Relaxed point defects in Al2S3 (Cc)

Each is one defect in a periodic cell, named by the atoms that it adds and removes. Nearby atoms may have rearranged, and its site needn't be the most stable one. Unless it was free, the lattice is the bulk crystal's, which may come from another functional.

Cl in place of one S atom (Al20ClS29, charge -1), loosely relaxed in r2SCAN:
50
Lattice="-7.5951 0 -6.0069 5.6442 -9.7117 0.0082 -9.3373 -3.2372 5.9824" pbc="T T T"
Al -1.962 -9.137 -3.721
Al -3.737 -6.032 -3.673
Al -7.585 -5.866 -3.725
Al -9.49 -2.829 -3.729
S -3.662 -3.796 -3.112
S -3.726 -10.385 -2.974
S -1.979 -7.092 -2.961
S -5.708 -6.948 -2.956
S -5.726 -0.488 -2.967
S -7.778 -3.879 -2.85
Al -11.174 -3.225 -0.875
Al -9.402 -7.03 -0.787
Al -3.704 -3.865 -0.817
Al -3.917 -10.866 -0.671
Al -0.018 -10.12 -0.653
Al 1.872 -7.117 -0.723
Al -15.04 -3.911 -0.68
Al 0.066 -3.687 -0.669
Al -11.23 -10.148 -0.643
Al -5.514 -7.004 -0.649
S -11.023 -5.574 -0.102
S -5.497 -2.658 -0.13
S -11.239 -12.384 -0.037
S -13.219 -9.232 0.021
S -5.524 -9.213 0.007
S -2.015 -9.247 -0.047
S -7.473 -6.054 0.046
S -3.745 -5.894 -0.01
S 0.061 -5.895 -0.016
S -13.276 -2.707 0.038
S -1.887 -2.733 -0.015
S 1.791 -9.13 0.083
S -9.522 -9.021 0.102
S -15.121 -5.932 0.132
Cl -8.534 -2.565 0.64
Al -1.835 -9.33 2.216
Al -11.187 -5.753 2.161
Al -5.683 -2.651 2.153
Al -7.468 -12.491 2.316
Al -5.611 -9.107 2.269
Al -7.406 -6.097 2.341
S -1.782 -7.113 2.93
S -3.859 -3.81 2.875
S -0.092 -10.362 3.026
S -7.462 -10.277 2.972
S -9.408 -6.958 3.017
S -11.31 -3.761 3.043
S -3.782 -10.193 3.086
S -5.638 -7.099 3.1
S -7.367 -3.94 3.062

Cl in place of one S atom (Al20ClS29, charge -3), relaxed in r2SCAN:
50
Lattice="-7.5951 0 -6.0069 5.6442 -9.7117 0.0082 -9.3373 -3.2372 5.9824" pbc="T T T"
S -5.744 -2.854 -5.656
Al -1.613 -9.308 -4.027
Al -3.64 -6.071 -3.77
Al -7.54 -5.862 -3.838
Al -9.443 -2.855 -3.658
S -1.911 -7.241 -3.181
S -3.578 -10.351 -3.118
S -3.517 -3.886 -3.057
S -5.647 -6.882 -3.023
S -7.727 -3.938 -2.862
S -5.511 -0.481 -2.712
Al -3.723 -10.346 -0.846
Al -9.325 -7.166 -0.846
Al -3.685 -3.859 -0.783
Al 1.9 -7.009 -0.722
Al -5.578 -6.876 -0.732
Al -11.223 -3.682 -0.67
Al 0.153 -3.64 -0.717
Al 0.13 -10.181 -0.45
S -5.584 -9.119 -0.167
S -5.472 -2.693 -0.15
S -9.558 -9.224 -0.132
S -1.927 -9.199 -0.063
S -11.102 -5.915 -0.064
S -0.003 -5.874 -0.125
S -13.334 -8.869 -0.018
S -7.544 -6.095 -0.034
S -3.754 -5.913 -0.024
Al -15.254 -3.896 0.02
S -1.852 -2.77 0.04
S -9.442 -2.614 0.059
S -13.134 -2.828 0.22
S 1.701 -8.902 0.339
Al -5.668 -8.955 2.131
Al -1.817 -9.364 2.21
Al -11.046 -5.904 2.235
Al -6.031 -3.157 2.171
Al -7.167 -5.442 2.348
Al -7.301 -12.568 2.459
S -0.153 -10.634 2.723
S -3.854 -10.098 2.875
S -1.705 -7.16 2.866
S -7.351 -10.307 2.982
S -5.664 -7.002 3.027
S -9.15 -6.862 2.977
S -11.171 -3.918 3.1
S -3.809 -3.708 3.086
S -7.722 -3.702 3.8
Al -3.898 -9.904 5.142
Cl -4.6 -11.879 5.566

Cl in place of one S atom (Al20ClS29, charge -2, atomic moments summing to 0.3 μB), loosely relaxed in r2SCAN:
50
Lattice="-7.5951 0 -6.0069 5.6442 -9.7117 0.0082 -9.3373 -3.2372 5.9824" pbc="T T T"
Al -1.682 -9.323 -4.183
Al -7.506 -5.853 -3.808
Al -3.67 -6.083 -3.736
Al -9.379 -2.799 -3.652
S -1.92 -7.265 -3.24
S -3.639 -10.325 -3.094
S -3.653 -3.874 -3.025
S -7.586 -3.848 -2.973
S -5.659 -6.913 -2.949
S -5.535 -0.566 -2.843
Al -3.742 -10.378 -0.831
Al -9.343 -7.157 -0.783
Al -11.427 -10.016 -0.745
Al 1.982 -7.071 -0.674
Al -5.549 -6.916 -0.652
Al -3.706 -3.879 -0.735
Al 0.096 -3.631 -0.671
Al 0.08 -10.163 -0.62
Al -11.205 -3.698 -0.648
Cl 4.443 -8.661 -0.443
Al -15.326 -3.54 -0.395
S -5.575 -9.155 -0.102
S -11.159 -5.942 -0.083
S -15.068 -5.787 -0.13
S 0.079 -5.847 -0.082
S -1.934 -9.26 -0.004
S -9.519 -9.197 -0.032
S -13.301 -8.862 0.008
S -7.527 -6.039 0.049
S -3.72 -5.93 0.015
S -9.389 -2.677 0.002
S -5.514 -2.686 -0.003
S -1.891 -2.734 0.042
S -13.099 -2.768 0.108
S 1.496 -8.905 0.43
Al -5.602 -9.093 2.188
Al -11.179 -5.937 2.208
Al -1.752 -9.298 2.281
Al -5.651 -2.702 2.296
Al -7.329 -12.599 2.36
Al -7.411 -5.967 2.406
S -1.707 -7.081 2.925
S -7.337 -10.368 3.016
S -3.753 -10.143 2.965
S -5.607 -7.068 2.973
S -9.355 -7.047 2.997
S -11.173 -3.928 3.012
S -7.438 -3.815 3.023
S -0.045 -10.376 3.094
S -3.744 -3.76 3.053

Cl in place of one S atom (Al20ClS29, atomic moments summing to 0.4 μB), loosely relaxed in r2SCAN:
50
Lattice="-7.5951 0 -6.0069 5.6442 -9.7117 0.0082 -9.3373 -3.2372 5.9824" pbc="T T T"
Al -1.869 -9.073 -3.77
Al -7.577 -5.828 -3.71
Al -3.76 -6.048 -3.648
Al -9.423 -2.797 -3.65
S -3.702 -10.252 -3.042
S -3.783 -3.836 -2.991
S -5.682 -0.486 -2.97
S -1.968 -7.062 -2.931
S -5.739 -6.96 -2.944
S -7.64 -3.804 -2.902
Al -3.642 -10.038 -0.784
Al -15.001 -3.879 -0.769
Al -11.202 -10.184 -0.668
Al 0.093 -10.134 -0.655
Al -9.437 -7.2 -0.694
Al 1.909 -7.133 -0.74
Al -3.783 -3.857 -0.702
Al -5.652 -6.86 -0.645
Al -11.16 -4.004 -0.593
Al 0.052 -3.69 -0.64
S -11.206 -12.407 -0.069
S -5.616 -2.64 -0.051
S -13.184 -9.272 0.033
S -9.347 -9.263 0.007
S 1.929 -9.176 0.009
S -5.567 -9.09 -0.05
S -1.794 -9.033 0.044
S -11.41 -6.298 -0.016
S 0.095 -5.907 0
S -13.12 -2.834 -0.019
S -7.641 -5.974 0.061
S -15.102 -5.898 0.051
S -3.857 -5.879 0.096
S -1.92 -2.745 0.055
Cl -9.309 -2.29 0.067
Al -11.276 -5.969 2.226
Al -7.4 -12.544 2.279
Al -5.592 -9.076 2.259
Al -5.593 -2.61 2.252
Al -1.766 -9.236 2.354
Al -7.465 -6.038 2.357
S -11.199 -3.867 2.84
S -7.394 -10.322 2.942
S -7.439 -3.811 2.943
S 0.018 -10.281 3.021
S -3.742 -10.185 3.028
S -9.411 -7.022 3.048
S -1.8 -7.038 3.012
S -3.775 -3.711 3.047
S -5.677 -7.06 3.063

Cl in place of one S atom (Al20ClS29, charge +1), loosely relaxed in r2SCAN:
50
Lattice="-7.5951 0 -6.0069 5.6442 -9.7117 0.0082 -9.3373 -3.2372 5.9824" pbc="T T T"
Al -1.843 -9.072 -3.718
Al -7.563 -5.814 -3.721
Al -9.382 -2.763 -3.697
Al -3.719 -6.033 -3.624
S -3.727 -10.244 -3.088
S -5.714 -6.971 -3.001
S -3.752 -3.796 -3.043
S -1.908 -7.038 -2.947
S -7.614 -3.787 -2.946
S -5.697 -0.563 -2.911
Al 1.977 -9.27 -2.582
Al -3.804 -10.32 -0.796
Al -9.389 -7.118 -0.776
Al -3.758 -3.886 -0.755
Al -11.208 -10.144 -0.678
Al -5.608 -6.927 -0.688
Al 1.873 -6.928 -0.719
Al -11.17 -3.743 -0.736
Al 0.034 -3.657 -0.685
Al -0.102 -10.232 -0.59
S 1.865 -9.153 -0.244
S -5.63 -9.149 -0.069
S -11.232 -5.934 -0.077
Cl -13.205 -2.863 -0.12
S -11.169 -12.362 -0.039
S -9.383 -9.16 -0.018
S -1.984 -9.173 0.03
S -7.565 -5.969 -0.002
S -15.101 -5.895 0.024
S -3.803 -5.92 0.012
S 0.015 -5.877 -0.014
S -5.614 -2.726 -0.044
S -1.934 -2.719 0.006
S -9.472 -2.628 0.01
S -13.17 -9.208 0.052
Al -5.598 -9.086 2.229
Al -11.257 -5.86 2.23
Al -5.61 -2.623 2.238
Al -1.822 -9.248 2.338
Al -7.444 -6.054 2.29
S -11.158 -3.769 2.836
S 0.054 -10.241 2.871
S -1.805 -7.027 2.944
S -7.456 -3.812 2.898
S -7.442 -10.255 2.99
S -3.767 -10.214 3.033
S -5.666 -7.065 3.037
S -9.413 -6.987 3.001
S -3.753 -3.731 2.993
Al -7.514 -3.918 5.156

Cl in place of one S atom (Al20ClS29, charge +1), relaxed in HSE06:
50
Lattice="-7.5951 0 -6.0069 5.6442 -9.7117 0.0082 -9.3373 -3.2372 5.9824" pbc="T T T"
Al -1.877 -9.082 -3.745
Al -3.727 -6.048 -3.656
Al -7.538 -5.848 -3.728
Al -9.366 -2.827 -3.699
S -3.717 -10.311 -3.045
S -5.701 -6.972 -2.953
S -3.725 -3.819 -3.032
S -5.698 -0.521 -2.967
S -1.969 -7.087 -2.897
S -7.633 -3.838 -2.877
Al -3.738 -10.166 -0.803
Al -9.357 -7.139 -0.763
Al -15.06 -3.876 -0.768
Al -11.231 -10.163 -0.667
Al 0.101 -10.181 -0.663
Al 1.902 -7.112 -0.724
Al -5.578 -6.891 -0.659
Al -3.733 -3.898 -0.743
Al -11.372 -3.78 -0.702
Al 0.08 -3.689 -0.654
S -11.226 -12.383 -0.049
S -13.188 -9.223 0.029
S -9.435 -9.155 0.042
S 1.88 -9.151 0.04
S -5.581 -9.139 -0.034
S -7.55 -5.991 0.047
S -15.078 -5.891 0.045
S -11.176 -5.919 -0.032
S 0.085 -5.901 -0.011
S -1.898 -2.75 0.031
S -13.212 -2.729 0.026
S -5.555 -2.683 -0.038
Cl -9.571 -2.581 -0.021
S -1.879 -9.28 0.073
S -3.782 -5.911 0.075
Al -5.59 -9.08 2.284
Al -7.424 -6.054 2.35
Al -11.232 -5.856 2.274
Al -5.602 -2.609 2.251
Al -7.431 -12.51 2.36
Al -1.779 -9.288 2.393
S -7.426 -3.819 2.943
S -7.421 -10.286 2.959
S -3.758 -10.234 3.033
S -1.776 -7.063 2.962
S -9.395 -6.987 3.033
S -11.229 -3.786 2.953
S -3.75 -3.734 3.04
S 0.02 -10.304 3.065
S -5.631 -7.057 3.065

Cl in place of one S atom (Al20ClS29, atomic moments summing to 0.5 μB), loosely relaxed in HSE06:
50
Lattice="-7.5951 0 -6.0069 5.6442 -9.7117 0.0082 -9.3373 -3.2372 5.9824" pbc="T T T"
Al -1.866 -9.077 -3.769
Al -7.578 -5.831 -3.711
Al -9.429 -2.804 -3.665
Al -3.766 -6.051 -3.64
S -3.693 -10.264 -3.036
S -3.778 -3.839 -2.986
S -5.681 -0.488 -2.967
S -1.974 -7.067 -2.934
S -5.746 -6.963 -2.938
S -7.652 -3.808 -2.906
Al -3.631 -10.026 -0.78
Al -15.01 -3.875 -0.756
Al -11.205 -10.18 -0.669
Al 0.09 -10.131 -0.654
Al -9.438 -7.201 -0.694
Al 1.916 -7.123 -0.741
Al -3.786 -3.856 -0.698
Al -5.641 -6.866 -0.641
Al -11.169 -4.005 -0.598
Al 0.055 -3.689 -0.643
S -11.217 -12.4 -0.067
S -5.621 -2.636 -0.052
S -13.18 -9.264 0.041
S -9.348 -9.264 -0.006
S 1.92 -9.165 0.003
S -5.562 -9.095 -0.038
S -1.786 -9.017 0.048
S -11.409 -6.296 -0.015
S -15.099 -5.899 0.045
S 0.098 -5.905 0.001
S -13.124 -2.834 -0.023
S -1.916 -2.749 0.04
S -7.634 -5.984 0.051
S -3.853 -5.877 0.095
Cl -9.292 -2.27 0.071
Al -11.274 -5.969 2.228
Al -5.592 -2.615 2.248
Al -7.402 -12.552 2.275
Al -5.601 -9.073 2.268
Al -7.465 -6.044 2.349
Al -1.762 -9.235 2.355
S -11.206 -3.871 2.842
S -7.398 -10.332 2.941
S 0.014 -10.289 3.02
S -3.742 -10.171 3.027
S -9.409 -7.022 3.047
S -1.8 -7.038 3.015
S -7.428 -3.822 2.958
S -3.777 -3.718 3.043
S -5.678 -7.055 3.063

Cl in place of one S atom (Al20ClS29, charge -1), relaxed in HSE06:
50
Lattice="-7.5951 0 -6.0069 5.6442 -9.7117 0.0082 -9.3373 -3.2372 5.9824" pbc="T T T"
Al -1.96 -9.14 -3.72
Al -3.737 -6.031 -3.669
Al -7.586 -5.869 -3.726
Al -9.494 -2.835 -3.737
S -3.662 -3.795 -3.103
S -3.724 -10.396 -2.978
S -1.977 -7.094 -2.972
S -5.708 -6.948 -2.958
S -5.725 -0.488 -2.961
S -7.781 -3.88 -2.861
Al -11.161 -3.219 -0.873
Al -9.413 -7.03 -0.778
Al -3.704 -3.866 -0.81
Al -3.918 -10.867 -0.675
Al 1.874 -7.115 -0.722
Al -15.048 -3.907 -0.673
Al 0.069 -3.684 -0.676
Al -11.229 -10.141 -0.644
Al -0.026 -10.116 -0.647
Al -5.514 -7.002 -0.65
S -11.032 -5.568 -0.102
S -5.498 -2.655 -0.134
S -11.245 -12.374 -0.035
S -13.217 -9.232 0.025
S -5.518 -9.209 0.011
S -2.018 -9.245 -0.039
S -7.477 -6.064 0.043
S -3.746 -5.895 -0.009
S 0.065 -5.889 -0.016
S -13.268 -2.719 0.032
S -1.881 -2.733 -0.023
S 1.788 -9.128 0.075
S -9.523 -9.021 0.108
S -15.124 -5.928 0.133
Cl -8.525 -2.552 0.638
Al -5.678 -2.657 2.148
Al -1.826 -9.33 2.219
Al -11.191 -5.754 2.158
Al -7.47 -12.497 2.314
Al -5.613 -9.109 2.272
Al -7.404 -6.095 2.339
S -1.782 -7.113 2.94
S -3.861 -3.814 2.883
S -0.09 -10.374 3.026
S -7.463 -10.284 2.974
S -9.408 -6.95 3.01
S -11.317 -3.767 3.043
S -3.777 -10.187 3.082
S -5.639 -7.102 3.096
S -7.366 -3.936 3.068
